Relaxed crystal structures

SrUO4 (R-3m), relaxed in PBEsol:
{"group": "R-3m", "cell": {"a": 3.891, "c": 18.469}, "sites": [["U", "3a", 0, 0, 0], ["Sr", "3b", 0, 0, 0.5], ["O", "6c", 0, 0, 0.1068], ["O", "6c", 0, 0, 0.3599]]}
